Relaxed structures from a DFT study of these cases:
- bis(ethylcyclopentadienyl)ruthenium adsorbed on a full inhibitor layer of acetylacetone (enol) (bound by Hacac + OH* → C5H7O2* + H2O; 2.8 per nm²) on wurtzite CoO(0001) with 5.7 bridging OH per nm² (a model of cobalt's native oxide)
- the reaction Ru(EtCp)2 → C14H17Ru* + H* (by C-H scission, and then H2O leaves to the gas; Ru(EtCp)2 = bis(ethylcyclopentadienyl)ruthenium) at a full inhibitor layer of acetylacetone (enol) (bound by Hacac + OH* → C5H7O2* + H2O; 2.8 per nm²) on wurtzite CoO(0001) with 5.7 bridging OH per nm² (a model of cobalt's native oxide)
- the reaction O-H* + Ru(EtCp)2 → O-Ru(EtCp)* + EtCpH (Ru(EtCp)2 = bis(ethylcyclopentadienyl)ruthenium) at a full inhibitor layer of acetylacetone (enol) (bound by Hacac + OH* → C5H7O2* + H2O; 2.8 per nm²) on wurtzite CoO(0001) with 5.7 bridging OH per nm² (a model of cobalt's native oxide)
- the reaction [C5H7O2]* + Ru(EtCp)2 → EtCp* + [C5H7O2]Ru(EtCp)* (Ru(EtCp)2 = bis(ethylcyclopentadienyl)ruthenium) at a full inhibitor layer of acetylacetone (enol) (bound by Hacac + OH* → C5H7O2* + H2O; 2.8 per nm²) on wurtzite CoO(0001) with 5.7 bridging OH per nm² (a model of cobalt's native oxide)
- bis(ethylcyclopentadienyl)ruthenium adsorbed on a full inhibitor layer of acetylacetone (enol) (bound by Hacac + OH* → C5H7O2* + H2O; 2.8 per nm²), less one molecule per cell, on wurtzite CoO(0001) with 5.7 bridging OH per nm² (a model of cobalt's native oxide)
- the reaction Ru(EtCp)2 → C14H17Ru* + H* (by C-H scission, and then H2O leaves to the gas; Ru(EtCp)2 = bis(ethylcyclopentadienyl)ruthenium) at a full inhibitor layer of acetylacetone (enol) (bound by Hacac + OH* → C5H7O2* + H2O; 2.8 per nm²), less one molecule per cell, on wurtzite CoO(0001) with 5.7 bridging OH per nm² (a model of cobalt's native oxide)
- the reaction O-H* + Ru(EtCp)2 → O-Ru(EtCp)* + EtCpH (Ru(EtCp)2 = bis(ethylcyclopentadienyl)ruthenium) at a full inhibitor layer of acetylacetone (enol) (bound by Hacac + OH* → C5H7O2* + H2O; 2.8 per nm²), less one molecule per cell, on wurtzite CoO(0001) with 5.7 bridging OH per nm² (a model of cobalt's native oxide)

They can include metastable forms and reference structures, such as a clean host or a free molecule. Learned potentials proposed many of the starting structures, and made any amorphous part.

A slab (C34Co48H56O59Ru), relaxed in r2SCAN+rVV10 with the first 40 atoms held:
198
Lattice="12.7368 0 0 -6.3684 11.0304 0 0 0 32.5" pbc="T T F"
H 1.754 0.906 6.001
H 8.122 0.905 6.001
H 0.161 3.662 6
H 6.529 3.664 6.001
H -1.429 6.42 6.001
H 4.937 6.42 6.001
H -3.023 9.176 6.001
H 3.343 9.177 6.001
O 1.616 0.841 6.953
O 7.983 0.842 6.953
O 4.662 0.851 7.036
O 11.029 0.853 7.035
O 0.023 3.599 6.952
O 3.07 3.609 7.035
O 6.391 3.6 6.953
O 9.437 3.61 7.036
O -1.568 6.356 6.953
O 1.477 6.366 7.036
O 4.799 6.357 6.953
O 7.845 6.368 7.035
O -3.161 9.113 6.953
O -0.115 9.124 7.035
O 3.206 9.114 6.953
O 6.253 9.125 7.036
Co -0.131 1.685 7.573
Co 6.237 1.686 7.574
Co -1.722 4.443 7.574
Co 4.645 4.444 7.574
Co -3.314 7.199 7.574
Co 3.053 7.201 7.574
Co -4.906 9.958 7.574
Co 1.461 9.959 7.574
Co 3.227 1.888 7.74
Co 9.595 1.89 7.74
Co 1.635 4.645 7.739
Co 8.002 4.647 7.74
Co 0.044 7.403 7.741
Co 6.411 7.405 7.739
Co -1.549 10.16 7.74
Co 4.818 10.162 7.739
O -0.074 1.845 9.505
O 6.325 1.837 9.531
O 4.725 4.51 9.547
O -1.644 4.662 9.524
O 3.129 7.291 9.534
O -3.16 7.373 9.525
O 1.527 10.127 9.523
O -4.841 10.151 9.508
O 3.134 1.84 9.71
O 9.523 1.902 9.67
O 1.616 4.634 9.701
O 7.9 4.591 9.707
O 0.028 7.34 9.71
O 6.327 7.343 9.677
O -1.561 10.071 9.684
O 4.719 10.06 9.653
Co -0.054 3.711 10.102
Co 1.484 0.928 10.217
Co 7.92 0.925 10.191
Co 11.091 0.897 10.225
Co 4.712 6.355 10.171
Co 7.982 6.48 10.247
Co 3.085 9.14 10.152
Co -3.255 9.228 10.151
Co 4.761 0.901 10.271
Co 6.291 3.632 10.298
Co 9.556 3.74 10.342
Co -1.594 6.459 10.32
Co 6.351 9.214 10.285
Co 3.159 3.688 10.416
Co 0.028 9.166 10.408
Co 1.585 6.455 10.48
O 0.025 3.556 12.001
O 10.948 0.704 12.139
O 8.021 0.951 12.117
O 4.828 6.201 12.096
O 3.054 9.049 12.07
O -3.33 9.385 12.065
O 1.409 0.932 12.185
O 4.753 0.883 12.243
O 8.021 6.595 12.213
O 6.361 9.245 12.22
O 6.348 3.538 12.278
O 9.634 3.817 12.302
O -1.521 6.455 12.273
O 3.14 3.683 12.433
O 0.047 9.166 12.358
O 1.586 6.46 12.469
Co -0.239 1.773 12.613
Co 3.089 1.795 12.727
Co 7.965 4.674 12.668
Co 3.293 7.26 12.747
Co 6.282 7.363 12.747
Co -3.094 7.547 12.658
Co 6.414 1.703 12.843
Co -1.403 4.635 12.904
Co 1.458 4.576 12.944
Co 4.648 9.933 12.893
Co -1.626 10.045 12.854
Co 1.637 10.119 12.883
Co 9.516 1.859 12.955
Co -4.851 10.19 13.013
Co 4.843 4.542 13.11
Co -0.065 7.404 13.48
O 4.75 8.025 13.979
O -1.96 8.442 14.034
O 11.217 2.27 14.1
O 6.799 5.269 14.165
O 6.787 0.178 14.331
O 2.87 0.59 14.3
O 0.022 4.733 14.292
O 3.169 10.525 14.275
O 8.501 2.619 14.619
H 4.809 7.888 14.928
O -5.105 9.415 14.854
O 4.272 4.787 15.033
H 0.061 5.423 14.979
H -2.057 8.43 14.984
H -4.058 7.051 15.115
H 9.153 5.358 15.245
H 0.284 0.967 15.313
C 7.048 5.719 15.331
C 11.285 2.134 15.375
H 2.454 6.624 15.374
C 3.042 10.507 15.546
C 7.025 0.185 15.593
C 2.784 0.799 15.555
H 4.122 2.454 15.567
C 8.459 6.11 15.636
C 0.412 7.515 15.572
H 0.524 2.67 15.672
H 2.461 2.893 15.724
C 8.913 2.66 15.813
H 5.154 10.31 15.783
C -0.108 1.807 15.889
C 3.193 2.145 16.041
C 1.762 7.202 15.977
C -4.835 9.756 16.047
C 4.769 5.224 16.113
H 4.983 0.246 16.16
C 10.213 2.323 16.222
C 1.854 10.838 16.192
C 6.043 5.801 16.286
H 5.843 1.754 16.357
H -1.832 9.509 16.367
C 4.243 10.12 16.35
C -4.093 10.881 16.437
C 5.929 0.676 16.475
H 7.022 3.413 16.516
H -1.141 4.161 16.643
H 4.193 9.049 16.556
H 8.631 6.248 16.702
H -2.217 7.829 16.696
C -0.13 8.229 16.732
H 6.54 8.265 16.746
C 7.984 3.104 16.91
H -0.083 1.578 16.952
C -1.554 8.653 16.987
H 3.289 2.177 17.125
C 7.314 8.912 17.148
H 2.902 5.069 17.178
H 10.404 2.28 17.286
H 6.312 6.112 17.286
C 2.072 7.755 17.262
H 4.272 10.639 17.308
H 1.875 10.827 17.272
C 3.974 5.024 17.369
H 2.312 0.079 17.494
H 6.107 0.454 17.526
H 8.434 3.938 17.454
H 7.848 2.294 17.63
H 1.296 3.512 17.649
C -0.703 4.531 17.55
Ru 0.466 6.348 17.566
H -4.646 8.287 17.596
C 0.9 8.419 17.721
H 4.217 4.033 17.767
H 3.01 7.694 17.795
H 6.905 9.538 17.944
C 0.594 4.216 18.067
H 4.241 5.751 18.135
H -2.293 5.906 18.323
C -1.312 5.466 18.437
C -1.857 9.022 18.436
H -2.913 9.259 18.563
H 0.803 8.945 18.66
H -1.291 9.9 18.751
H -1.6 8.202 19.108
C 0.803 4.978 19.26
C -0.382 5.747 19.481
H 2.846 4.553 19.679
C 1.948 4.87 20.213
H -0.536 6.424 20.311
H 2.165 5.854 20.638
H 1.438 2.886 20.936
C 1.65 3.877 21.341
H 0.777 4.193 21.914
H 2.495 3.791 22.027

A slab (C29Co48H52O59Ru), relaxed in r2SCAN+rVV10 with the first 40 atoms held:
189
Lattice="12.7368 0 0 -6.3684 11.0304 0 0 0 30" pbc="T T F"
H 1.754 0.906 6
H 8.122 0.905 6.001
H 0.161 3.662 6
H 6.529 3.664 6.001
H -1.429 6.42 6.001
H 4.937 6.42 6
H -3.023 9.176 6.001
H 3.343 9.177 6.001
O 1.616 0.841 6.953
O 7.983 0.842 6.953
O 4.662 0.851 7.036
O 11.029 0.853 7.035
O 0.023 3.599 6.952
O 3.07 3.609 7.035
O 6.391 3.6 6.953
O 9.437 3.61 7.036
O -1.568 6.356 6.953
O 1.477 6.366 7.035
O 4.799 6.357 6.953
O 7.845 6.368 7.035
O -3.161 9.113 6.953
O -0.115 9.124 7.035
O 3.206 9.114 6.953
O 6.253 9.125 7.036
Co -0.131 1.685 7.573
Co 6.237 1.686 7.574
Co -1.722 4.443 7.574
Co 4.645 4.444 7.575
Co -3.314 7.199 7.574
Co 3.053 7.201 7.575
Co -4.906 9.958 7.574
Co 1.461 9.959 7.574
Co 3.227 1.888 7.74
Co 9.595 1.89 7.74
Co 1.635 4.645 7.739
Co 8.002 4.647 7.74
Co 0.044 7.403 7.741
Co 6.411 7.405 7.74
Co -1.549 10.16 7.74
Co 4.818 10.162 7.739
O 6.36 1.798 9.544
O -0.065 1.911 9.504
O -1.688 4.631 9.512
O 4.735 4.557 9.517
O 3.157 7.339 9.538
O -3.27 7.404 9.512
O 1.548 10.098 9.524
O -4.85 10.178 9.505
O 3.246 1.763 9.689
O 9.535 1.885 9.697
O 1.62 4.562 9.695
O 7.911 4.642 9.703
O 0.041 7.276 9.688
O 6.326 7.403 9.697
O -1.563 10.07 9.685
O 4.731 10.163 9.694
Co -1.679 6.47 10.138
Co -3.267 9.249 10.144
Co 7.952 0.885 10.234
Co 1.514 0.989 10.152
Co 6.307 3.64 10.2
Co -0.09 3.742 10.179
Co 4.729 6.382 10.183
Co 3.121 9.18 10.204
Co 3.206 3.615 10.331
Co 7.932 6.502 10.348
Co 0.026 9.134 10.32
Co 6.348 9.272 10.319
Co 4.834 0.862 10.388
Co 11.147 0.996 10.357
Co 9.519 3.73 10.375
Co 1.64 6.394 10.388
O 1.439 1.083 12.068
O 6.333 3.534 12.144
O -0.163 3.846 12.091
O 4.837 6.195 12.111
O -1.776 6.544 12.054
O 3.164 9.102 12.142
O -3.325 9.343 12.059
O 8.104 0.76 12.166
O 11.194 1.033 12.314
O 3.249 3.474 12.282
O 9.463 3.799 12.333
O 7.895 6.591 12.343
O 0.049 8.996 12.267
O 6.361 9.339 12.296
O 4.917 0.747 12.39
O 1.737 6.319 12.391
Co 3.182 1.608 12.846
Co 6.53 1.725 12.789
Co 7.824 4.678 12.775
Co -0.03 7.119 12.816
Co 3.371 7.295 12.801
Co 6.193 7.445 12.773
Co -3.227 7.563 12.824
Co -4.8 10.329 12.829
Co -0.01 2.074 12.916
Co 1.594 4.407 12.869
Co -1.671 4.786 12.909
Co -1.599 9.867 12.929
Co 4.683 10.175 12.85
Co 4.804 4.432 13.004
Co 1.617 9.993 12.97
Co 9.524 1.841 13.061
O 4.762 8.018 14.116
O 2.566 0.303 14.225
O 7.779 2.179 14.307
O 1.003 3.156 14.275
O 6.575 4.969 14.33
O -0.638 5.874 14.267
O -2.261 8.541 14.278
O 3.35 10.732 14.301
O 10.51 2.733 14.603
O 0.69 9.952 14.729
H 1.698 2.772 14.82
O 3.873 4.603 14.762
H 0 5.356 14.773
H -1.618 8.004 14.758
H -3.268 10.847 14.863
H 4.809 7.588 14.978
H 8.027 7.103 15.402
C 6.572 5.562 15.46
C 7.742 2.373 15.572
H 8.689 5.49 15.639
H 5.538 10.061 15.62
C 3.469 10.512 15.56
H 5.705 2.894 15.837
C 10.138 3.03 15.781
C 4.129 5.233 15.835
H 11.518 0.715 15.93
H 6.04 1.17 15.929
C 7.867 6.15 15.923
C 1.095 9.867 15.928
H 1.012 1.293 16.071
C 4.833 10.719 16.139
C 6.413 2.155 16.223
C 5.403 5.698 16.224
H 2.285 6.213 16.197
C 8.851 2.791 16.305
H 3.663 1.563 16.353
H -0.584 3.359 16.412
H -1.605 4.788 16.398
C 2.408 10.109 16.368
H -3.09 8.886 16.508
C -1.585 3.72 16.647
C 2.943 5.507 16.717
H -0.215 8.409 16.758
H -0.852 10.044 16.792
H 2.376 4.584 16.86
C 0.057 9.455 16.934
C 1.523 1.504 16.998
H 7.89 6.343 16.994
H 6.997 8.91 16.954
C 2.938 1.624 17.151
H 5.488 6.195 17.182
H 4.881 10.532 17.21
H 6.452 2.227 17.309
H 8.701 2.99 17.358
H 2.61 9.984 17.424
C -3.566 9.016 17.472
H -1.802 3.612 17.709
H 3.22 5.928 17.683
C -4.975 9.025 17.706
H 0.407 9.558 17.961
C 0.928 1.668 18.285
Ru -4.157 10.947 18.307
H -0.129 1.629 18.497
C 3.212 1.847 18.535
C -2.918 9.197 18.733
H -1.853 9.233 18.894
H 4.189 1.987 18.975
C -5.19 9.212 19.107
C 1.969 1.88 19.249
H 6.587 9.258 19.601
C -3.916 9.32 19.753
C 1.791 2.169 20.706
H -0.374 2.279 20.822
H 1.898 3.249 20.869
H 0.279 0.656 21.036
H -2.161 10.987 21.056
C -3.677 9.452 21.225
C 0.448 1.711 21.261
H 2.606 1.698 21.265
H -1.508 9.366 21.282
C -2.315 10.039 21.574
H -3.775 8.464 21.692
H -4.47 10.069 21.658
H 0.403 1.847 22.342
H -2.227 10.212 22.648

A slab (C29Co48H52O59Ru), relaxed in r2SCAN+rVV10 with the first 40 atoms held:
189
Lattice="12.7368 0 0 -6.3684 11.0304 0 0 0 30" pbc="T T F"
H 1.754 0.906 6
H 8.122 0.905 6.001
H 0.161 3.662 6
H 6.529 3.664 6.001
H -1.429 6.42 6.001
H 4.937 6.42 6
H -3.023 9.176 6.001
H 3.343 9.177 6.001
O 1.616 0.841 6.953
O 7.983 0.842 6.953
O 4.662 0.851 7.036
O 11.029 0.853 7.035
O 0.023 3.599 6.952
O 3.07 3.609 7.035
O 6.391 3.6 6.953
O 9.437 3.61 7.036
O -1.568 6.356 6.953
O 1.477 6.366 7.035
O 4.799 6.357 6.953
O 7.845 6.368 7.035
O -3.161 9.113 6.953
O -0.115 9.124 7.035
O 3.206 9.114 6.953
O 6.253 9.125 7.036
Co -0.131 1.685 7.573
Co 6.237 1.686 7.574
Co -1.722 4.443 7.574
Co 4.645 4.444 7.575
Co -3.314 7.199 7.574
Co 3.053 7.201 7.575
Co -4.906 9.958 7.574
Co 1.461 9.959 7.574
Co 3.227 1.888 7.74
Co 9.595 1.89 7.74
Co 1.635 4.645 7.739
Co 8.002 4.647 7.74
Co 0.044 7.403 7.741
Co 6.411 7.405 7.74
Co -1.549 10.16 7.74
Co 4.818 10.162 7.739
O 6.368 1.807 9.543
O -0.075 1.92 9.504
O -1.683 4.624 9.517
O 4.738 4.564 9.517
O 3.145 7.33 9.54
O -3.264 7.395 9.515
O 1.545 10.102 9.523
O -4.844 10.182 9.499
O 3.249 1.771 9.686
O 9.529 1.883 9.7
O 1.609 4.566 9.696
O 7.913 4.645 9.704
O 0.044 7.269 9.691
O 6.34 7.403 9.697
O -1.562 10.065 9.682
O 4.732 10.156 9.689
Co 1.511 0.996 10.128
Co -1.673 6.463 10.148
Co -3.267 9.243 10.136
Co 7.949 0.883 10.248
Co 6.309 3.648 10.203
Co -0.09 3.742 10.209
Co 4.733 6.393 10.176
Co 3.118 9.177 10.193
Co 11.143 0.988 10.348
Co 3.2 3.627 10.318
Co 0.029 9.128 10.316
Co 6.355 9.275 10.313
Co 4.839 0.864 10.367
Co 9.518 3.729 10.376
Co 1.636 6.387 10.416
Co 7.939 6.498 10.363
O 1.443 1.097 12.039
O -3.335 9.336 12.05
O -0.148 3.844 12.127
O 4.848 6.232 12.104
O -1.771 6.53 12.066
O 3.156 9.112 12.125
O 8.088 0.75 12.186
O 6.329 3.546 12.151
O 11.182 1.006 12.302
O 3.241 3.489 12.267
O 9.452 3.8 12.334
O 0.049 8.991 12.262
O 6.39 9.352 12.282
O 4.924 0.747 12.363
O 1.729 6.301 12.424
O 7.906 6.579 12.363
Co 3.195 1.627 12.799
Co 6.521 1.733 12.789
Co 7.815 4.671 12.821
Co -0.034 7.117 12.846
Co 3.356 7.308 12.782
Co 6.215 7.464 12.766
Co -3.215 7.56 12.833
Co -4.785 10.356 12.818
Co -0.025 2.048 12.898
Co -1.675 4.775 12.924
Co -1.6 9.87 12.882
Co 4.69 10.148 12.872
Co 9.52 1.842 13.033
Co 1.595 4.378 12.962
Co 4.794 4.458 12.973
Co 1.612 9.977 12.991
O 4.759 8.116 14.055
O 2.586 0.364 14.2
O -2.256 8.582 14.247
O 7.751 2.222 14.312
O 1.007 3.029 14.317
O -0.651 5.864 14.293
O 3.325 10.749 14.296
O 6.516 4.987 14.359
O 10.488 2.719 14.581
O 3.734 4.798 14.634
H 1.688 2.507 14.76
H -0.03 5.367 14.837
H -1.627 8.111 14.805
O 0.784 9.707 14.779
H -3.216 10.911 14.813
H 4.8 7.804 14.966
H 8.292 6.662 15.298
H 11.694 0.611 15.506
C 6.458 5.597 15.478
C 3.503 10.541 15.547
C 7.747 2.301 15.589
C 3.972 5.438 15.705
C 10.159 2.911 15.789
H -4.864 9.045 15.82
H 5.697 2.755 15.919
H 2.204 6.587 15.902
H 6.082 1.039 15.951
C 1.23 9.633 15.965
H 5.501 9.952 15.988
C 7.747 6.088 16.057
C 4.867 10.84 16.09
C 5.251 5.811 16.163
C 6.438 2.026 16.263
C 8.882 2.647 16.326
H -0.533 3.218 16.296
H 8.371 5.222 16.303
C 2.512 10.023 16.384
C 2.761 5.851 16.494
H 1.18 0.547 16.632
H -1.591 4.586 16.631
H 2.104 4.989 16.63
C -1.516 3.493 16.681
H 0.049 8.023 16.695
C -4.377 9.501 16.669
H 7.602 6.705 16.943
H -0.677 9.602 16.922
C 0.27 9.059 16.971
H 11.217 0.078 17.145
H 5.307 6.328 17.111
C -4.544 10.85 17.1
H 6.507 2.063 17.35
H 8.766 2.742 17.398
H -3.048 7.871 17.434
H 2.753 9.913 17.433
H 3.011 6.29 17.46
C -3.411 8.884 17.519
H -1.635 3.192 17.722
H 1.469 2.567 17.823
H 0.657 9.084 17.989
H 4.923 8.511 18.106
C 2.683 0.052 18.221
H 3.766 1.853 18.472
C -2.989 9.856 18.478
Ru -5.119 9.504 18.723
C 2.896 1.356 18.923
C 1.696 2.292 18.855
C 5.58 8.733 18.934
H 0.81 1.811 19.273
H 6.644 6.793 19.276
H -2.255 9.706 19.256
H 1.887 3.213 19.408
H 5.109 10.875 19.396
C 6.493 7.825 19.554
C 5.681 9.985 19.612
H 3.163 1.159 19.965
H -3.178 7.197 20.093
C 7.169 8.51 20.616
C 6.656 9.847 20.646
H 8.432 5.972 20.677
C -3.704 6.833 20.978
H -5.781 10.615 21.344
C -4.572 7.935 21.573
H -2.967 6.483 21.702
H -3.939 8.747 21.942
H 7.63 7.543 22.446

A slab (C29Co48H52O59Ru), relaxed in r2SCAN+rVV10 with the first 40 atoms held:
189
Lattice="12.7368 0 0 -6.3684 11.0304 0 0 0 30" pbc="T T F"
H 1.754 0.906 6
H 8.122 0.905 6.001
H 0.161 3.662 6
H 6.529 3.664 6.001
H -1.429 6.42 6.001
H 4.937 6.42 6
H -3.023 9.176 6.001
H 3.343 9.177 6.001
O 1.616 0.841 6.953
O 7.983 0.842 6.953
O 4.662 0.851 7.036
O 11.029 0.853 7.035
O 0.023 3.599 6.952
O 3.07 3.609 7.035
O 6.391 3.6 6.953
O 9.437 3.61 7.036
O -1.568 6.356 6.953
O 1.477 6.366 7.035
O 4.799 6.357 6.953
O 7.845 6.368 7.035
O -3.161 9.113 6.953
O -0.115 9.124 7.035
O 3.206 9.114 6.953
O 6.253 9.125 7.036
Co -0.131 1.685 7.573
Co 6.237 1.686 7.574
Co -1.722 4.443 7.574
Co 4.645 4.444 7.575
Co -3.314 7.199 7.574
Co 3.053 7.201 7.575
Co -4.906 9.958 7.574
Co 1.461 9.959 7.574
Co 3.227 1.888 7.74
Co 9.595 1.89 7.74
Co 1.635 4.645 7.739
Co 8.002 4.647 7.74
Co 0.044 7.403 7.741
Co 6.411 7.405 7.74
Co -1.549 10.16 7.74
Co 4.818 10.162 7.739
O 6.349 1.809 9.544
O -0.077 1.895 9.511
O -1.684 4.615 9.512
O 4.732 4.565 9.52
O 3.149 7.342 9.539
O -3.265 7.414 9.513
O 1.549 10.105 9.52
O -4.838 10.172 9.506
O 3.251 1.763 9.689
O 9.547 1.884 9.7
O 1.612 4.551 9.694
O 7.911 4.64 9.702
O 0.048 7.264 9.684
O 6.324 7.407 9.694
O -1.565 10.075 9.684
O 4.731 10.158 9.694
Co 1.517 0.986 10.141
Co -1.676 6.459 10.117
Co 7.948 0.899 10.213
Co 6.303 3.648 10.206
Co -0.091 3.724 10.193
Co 4.725 6.391 10.182
Co 3.12 9.185 10.205
Co -3.259 9.253 10.171
Co 3.203 3.615 10.328
Co 7.933 6.502 10.331
Co 0.024 9.129 10.293
Co 6.352 9.278 10.319
Co 4.835 0.862 10.402
Co 11.142 0.979 10.383
Co 9.517 3.727 10.38
Co 1.644 6.379 10.39
O -1.771 6.512 12.03
O 8.08 0.795 12.141
O 1.452 1.082 12.055
O -0.159 3.816 12.111
O 4.833 6.237 12.114
O 3.141 9.122 12.143
O -3.29 9.366 12.091
O 6.327 3.566 12.155
O 0.047 8.964 12.232
O 11.173 0.981 12.346
O 3.253 3.474 12.279
O 9.449 3.802 12.338
O 7.894 6.604 12.324
O 6.379 9.363 12.29
O 4.927 0.744 12.403
O 1.744 6.279 12.395
Co 3.202 1.607 12.828
Co 6.52 1.756 12.801
Co 7.819 4.702 12.789
Co -0.021 7.094 12.776
Co 3.341 7.315 12.78
Co 6.205 7.475 12.756
Co -3.214 7.555 12.784
Co -4.782 10.341 12.839
Co -0.025 2.03 12.917
Co 1.591 4.363 12.913
Co -1.668 4.767 12.904
Co 1.573 10.014 12.911
Co 9.507 1.842 13.049
Co 4.791 4.469 12.988
Co -1.56 9.857 13.008
Co 4.68 10.137 12.955
O 4.743 8.148 14.054
O 2.536 0.371 14.244
O 7.791 2.219 14.31
O 1.013 3.058 14.298
O 6.542 5.048 14.33
O -0.633 5.884 14.259
O -2.203 8.427 14.254
O 3.205 10.753 14.305
O 10.554 2.728 14.569
O 0.437 10.18 14.567
H 1.719 2.556 14.723
O 3.807 4.706 14.708
H -1.584 7.813 14.674
H 0.006 5.4 14.794
H 4.804 7.83 14.961
H -3.37 11.022 15
H 8.105 7.051 15.292
C 6.501 5.672 15.445
C 7.766 2.511 15.557
C 3.185 10.64 15.579
H 11.519 0.437 15.737
H 5.709 3.012 15.67
C 10.191 3.081 15.732
C 4.043 5.369 15.766
C 0.754 10.106 15.798
H 8.559 5.469 15.905
C 7.785 6.239 15.955
H 7.066 9.738 16.014
H 2.204 6.381 16.067
H -3.104 9.035 16.066
H 6.095 1.378 16.19
C 6.435 2.416 16.229
C 5.309 5.84 16.166
H 3.714 1.75 16.272
C 8.897 2.915 16.264
H -0.519 3.482 16.263
C 2.039 10.331 16.314
C 4.487 10.807 16.3
H -1.613 4.852 16.417
H 4.97 9.829 16.374
H -1.246 10.324 16.546
C -1.52 3.773 16.583
C 2.839 5.674 16.614
H -0.617 8.692 16.594
H 1.095 2.168 16.701
H 2.26 4.758 16.754
C -0.346 9.741 16.751
C -3.735 9.147 16.938
C -5.119 9.491 16.909
H 7.707 6.631 16.966
H 5.372 6.365 17.111
C 3.222 1.716 17.232
H 10.716 0.163 17.31
H 6.456 2.751 17.264
H 8.755 3.186 17.303
H 2.153 10.262 17.388
C 1.832 1.954 17.46
H -1.673 3.58 17.644
H 3.098 6.104 17.58
H -0.056 9.877 17.793
Ru -4.064 10.965 18.105
C -3.374 8.898 18.297
C 7.125 9.451 18.251
C 3.834 1.446 18.496
H -2.392 8.617 18.646
H 6.116 9.667 18.572
H 4.877 1.226 18.662
H -0.545 1.829 18.88
C 1.575 1.839 18.865
H 0.236 4.228 19.065
C -4.532 9.087 19.121
C 2.82 1.53 19.5
C 0.275 2.111 19.547
C 0.144 3.584 19.942
H 0.189 1.48 20.437
H -0.821 3.786 20.413
H 2.961 1.39 20.562
H 0.931 3.867 20.644
C -4.636 8.868 20.598
H 7.705 7.859 20.777
H -2.592 8.274 21.028
H -5.381 9.56 21.003
H -2.884 10.009 21.148
C -3.317 9.027 21.343
H -3.461 8.917 22.419

A slab (C15Co48H34O59), relaxed in r2SCAN+rVV10 with the first 40 atoms held:
156
Lattice="12.7368 0 0 -6.3684 11.0304 0 0 0 25" pbc="T T F"
H 1.754 0.906 6.001
H 8.122 0.905 6.001
H 0.161 3.662 6
H 6.529 3.664 6.001
H -1.429 6.42 6.001
H 4.937 6.42 6.001
H -3.023 9.176 6.001
H 3.343 9.177 6.001
O 1.616 0.841 6.953
O 7.983 0.842 6.953
O 4.662 0.851 7.036
O 11.029 0.853 7.035
O 0.023 3.599 6.952
O 3.07 3.609 7.035
O 6.391 3.6 6.953
O 9.437 3.61 7.036
O -1.568 6.356 6.953
O 1.477 6.366 7.035
O 4.799 6.357 6.953
O 7.845 6.368 7.035
O -3.161 9.113 6.953
O -0.115 9.124 7.035
O 3.206 9.114 6.953
O 6.253 9.125 7.036
Co -0.131 1.685 7.573
Co 6.237 1.686 7.574
Co -1.722 4.443 7.574
Co 4.645 4.444 7.574
Co -3.314 7.199 7.574
Co 3.053 7.201 7.574
Co -4.906 9.958 7.574
Co 1.461 9.959 7.574
Co 3.227 1.888 7.74
Co 9.595 1.89 7.74
Co 1.635 4.645 7.739
Co 8.002 4.647 7.74
Co 0.044 7.403 7.741
Co 6.411 7.405 7.739
Co -1.549 10.16 7.74
Co 4.818 10.162 7.739
O 6.353 1.81 9.545
O -0.077 1.906 9.509
O -1.684 4.623 9.516
O 4.734 4.56 9.518
O 3.145 7.339 9.538
O -3.263 7.407 9.512
O 1.545 10.107 9.521
O -4.841 10.182 9.501
O 3.247 1.766 9.689
O 9.538 1.886 9.7
O 1.613 4.555 9.695
O 7.913 4.641 9.704
O 0.046 7.267 9.688
O 6.33 7.405 9.693
O -1.559 10.074 9.684
O 4.729 10.161 9.691
Co 1.512 0.994 10.144
Co -1.676 6.464 10.137
Co -3.262 9.252 10.146
Co 7.947 0.895 10.227
Co 6.307 3.648 10.207
Co -0.091 3.732 10.199
Co 4.726 6.39 10.169
Co 3.118 9.184 10.196
Co 3.202 3.618 10.331
Co 7.937 6.501 10.341
Co 0.028 9.128 10.305
Co 6.353 9.278 10.307
Co 4.833 0.866 10.391
Co 11.14 0.986 10.37
Co 9.518 3.729 10.383
Co 1.639 6.381 10.4
O 1.441 1.093 12.059
O -0.154 3.829 12.116
O 4.836 6.232 12.098
O -1.775 6.536 12.055
O 3.145 9.118 12.131
O -3.308 9.362 12.059
O 8.081 0.778 12.159
O 6.336 3.567 12.158
O 11.17 0.994 12.327
O 3.257 3.477 12.283
O 9.457 3.801 12.342
O 7.901 6.6 12.335
O 0.051 8.972 12.25
O 6.382 9.36 12.276
O 4.922 0.748 12.392
O 1.733 6.285 12.406
Co 6.207 7.472 12.74
Co 3.19 1.612 12.837
Co 6.517 1.751 12.795
Co 7.827 4.697 12.803
Co -0.028 7.104 12.818
Co 3.342 7.309 12.769
Co -3.219 7.573 12.812
Co -4.787 10.349 12.827
Co -0.036 2.038 12.919
Co 1.597 4.365 12.928
Co -1.668 4.777 12.905
Co -1.577 9.86 12.938
Co 1.596 10 12.94
Co 4.687 10.143 12.916
Co 4.8 4.47 12.975
Co 9.505 1.839 13.056
O 4.745 8.126 14.032
O 2.574 0.331 14.242
O 7.771 2.221 14.309
O 1.006 3.053 14.304
O -0.644 5.87 14.276
O -2.281 8.552 14.278
O 3.293 10.735 14.319
O 6.574 5.036 14.364
O 10.523 2.685 14.593
O 3.815 4.762 14.683
O 0.585 10.055 14.655
H 1.673 2.551 14.788
H -0.012 5.373 14.808
H -1.667 8.016 14.793
H -3.199 10.845 14.798
H 4.802 7.802 14.937
H 8.082 7.131 15.28
C 6.516 5.701 15.452
C 7.738 2.46 15.567
C 3.351 10.536 15.584
H 5.685 2.976 15.732
C 4.045 5.445 15.727
C 10.17 2.991 15.772
H 11.541 0.572 15.853
H 8.588 5.571 15.912
H 2.291 6.611 15.948
H 5.338 9.857 15.909
C 0.944 9.957 15.869
C 7.788 6.315 15.951
H 6.046 1.292 16.076
C 6.403 2.314 16.227
C 5.315 5.886 16.154
C 4.7 10.689 16.223
C 8.866 2.845 16.291
H -0.523 3.221 16.331
C 2.244 10.177 16.354
H -1.511 4.666 16.523
C 2.827 5.841 16.516
H -1.093 9.928 16.52
H 2.157 4.984 16.604
C -1.502 3.578 16.656
H -0.207 8.442 16.818
C -0.127 9.534 16.839
H 7.696 6.709 16.962
H 5.362 6.439 17.083
H 6.43 2.541 17.291
H 8.727 3.064 17.342
H 4.648 10.71 17.311
H 2.399 10.06 17.418
H 3.067 6.239 17.501
H -1.675 3.361 17.71
H 0.092 9.839 17.861
